Relaxed surfaces of LaBi3Te6 (C2/m)

Miller indices refer to the conventional cell with roughly a = 7.7 Å, b = 13.3 Å, c = 8.0 Å, beta = 108.6°. A slab's termination, or an adsorbate's site, needn't be the most stable one. Unless it was free, the lattice is the bulk crystal's, which may come from another functional.

A (10-1) slab (12 Bi, 4 La and 24 Te atoms), relaxed in r2SCAN:
40
Lattice="9.1034 0 0 0 13.3534 0 0 0 25.3428" pbc="T T F"
Te 2.329 4.497 7.65
Te 2.329 8.856 7.65
Te 2.373 0 7.795
Te 6.757 0 7.921
Te 6.861 4.463 7.9
Te 6.861 8.89 7.9
La 0.092 6.677 7.982
Bi 4.3 6.677 8.011
Bi 4.516 2.144 8.122
Bi 4.516 11.21 8.122
La 2.181 0 10.934
Bi 6.918 0 10.874
Bi 6.838 4.576 10.926
Bi 6.838 8.777 10.926
Te 4.493 2.261 11.034
Te 4.55 6.677 11.019
Te 4.493 11.093 11.034
Te 9.004 2.214 11.136
Te 9.043 6.677 11.118
Te 9.004 11.139 11.136
Te 6.524 0 14.224
Te 6.564 4.463 14.206
Te 6.564 8.891 14.206
Te 1.914 0 14.323
Te 1.971 4.416 14.309
Te 1.971 8.937 14.309
Bi 8.73 2.1 14.417
La 4.283 6.677 14.409
Bi 8.73 11.253 14.417
Bi 8.65 6.677 14.469
Bi 1.948 4.533 17.221
Bi 1.948 8.82 17.221
Bi 2.164 0 17.332
La 6.373 0 17.36
Te 8.707 2.213 17.442
Te 8.811 6.677 17.421
Te 8.707 11.14 17.442
Te 4.091 6.677 17.548
Te 4.135 2.18 17.693
Te 4.135 11.174 17.693

A (010) slab (6 Bi, 2 La and 12 Te atoms), relaxed in r2SCAN:
20
Lattice="7.717 0 0 -2.6333 7.5516 0 0 0 26.7524" pbc="T T F"
Te 1.233 1.968 7.831
Te 3.851 5.584 7.831
Bi -1.317 3.776 8.153
Bi 2.542 3.776 9.908
La 0 0 9.968
Te 5.108 1.959 10.062
Te -0.024 5.592 10.062
Te 1.249 1.933 12.278
Te 3.835 5.619 12.278
Bi -1.317 3.776 12.373
Bi 2.542 3.776 14.38
Te 5.107 1.933 14.475
Te -0.024 5.619 14.475
Te 1.249 1.959 16.69
Te 3.834 5.592 16.69
La 3.859 0 16.784
Bi -1.317 3.776 16.844
Bi 2.542 3.776 18.599
Te 5.092 1.968 18.921
Te -0.008 5.584 18.921

A (131) slab (12 Bi, 4 La and 24 Te atoms), relaxed in r2SCAN:
40
Lattice="10.1541 0 0 4.3672 12.045 0 0 0 25.2997" pbc="T T F"
Te 5.626 11.327 7.538
Te 7.503 7.424 7.674
Te 9.528 3.317 7.794
Te 5.476 1.386 7.867
Te 3.595 5.427 7.927
Te 11.628 9.461 7.853
Bi 8.545 0.457 8.041
Bi 6.533 4.552 8.129
Bi 4.754 8.438 8.059
La 8.577 10.414 8.079
Bi 5.52 1.388 10.851
La 9.699 3.414 10.878
Bi 3.419 5.474 10.898
Bi 11.725 9.376 10.9
Te 8.523 0.371 10.98
Te 6.621 4.441 11.041
Te 4.593 8.473 11.03
Te 10.736 6.466 11.06
Te 2.574 2.478 11.158
Te 8.783 10.538 11.154
Te 5.738 1.507 14.145
Te 11.947 9.567 14.141
Te 3.786 5.579 14.24
Te 9.928 3.572 14.27
Te 7.9 7.604 14.259
Te 5.998 11.674 14.319
Bi 2.796 2.669 14.4
Bi 11.102 6.571 14.402
La 4.822 8.631 14.422
Bi 9.001 10.657 14.449
La 5.944 1.631 17.221
Bi 9.767 3.607 17.241
Bi 7.988 7.493 17.171
Bi 5.976 11.588 17.259
Te 2.893 2.584 17.446
Te 10.926 6.618 17.373
Te 9.045 10.659 17.433
Te 4.993 8.728 17.506
Te 7.018 4.621 17.626
Te 8.895 0.718 17.762

A (110) slab (12 Bi, 4 La and 24 Te atoms), relaxed in r2SCAN with the first 14 atoms held:
40
Lattice="7.9976 0 0 2.5409 15.2121 0 0 0 28.4327" pbc="T T F"
Bi 2.728 0.137 12.045
Bi 3.999 7.743 12.045
Te 5.295 4.992 12.611
Te 6.565 12.598 12.611
Te 1.419 6.936 13.678
Te 2.689 14.542 13.678
Bi 2.728 4.116 14.216
Bi 3.999 11.722 14.216
Te 4.038 1.295 14.755
Te 5.309 8.901 14.755
Te 8.16 3.239 15.822
Te 9.43 10.846 15.822
Bi 1.458 0.488 16.387
Bi 2.728 8.094 16.387
Bi 6.712 14.97 8.227
Te 7.926 12.392 8.291
Te 6.65 4.685 8.382
Te 2.769 6.804 9.402
Te 4.056 14.372 9.408
Bi 4.263 4.301 9.899
Bi 5.429 11.296 10.18
Te 5.398 1.015 10.522
Te 6.611 8.683 10.557
La 8.08 5.826 10.892
La 9.291 13.383 10.991
Te 2.735 10.577 11.377
Te 1.405 3.022 11.743
Te 5.322 12.815 16.69
Te 3.992 5.26 17.056
La 5.434 2.455 17.441
La 6.645 10.011 17.541
Te 8.114 7.155 17.875
Te 9.326 14.822 17.91
Bi 1.298 4.541 18.252
Bi 2.464 11.536 18.534
Te 2.671 1.466 19.024
Te 3.958 9.033 19.03
Te 6.799 3.445 20.142
Te 8.075 11.153 20.051
Bi 8.012 0.867 20.206
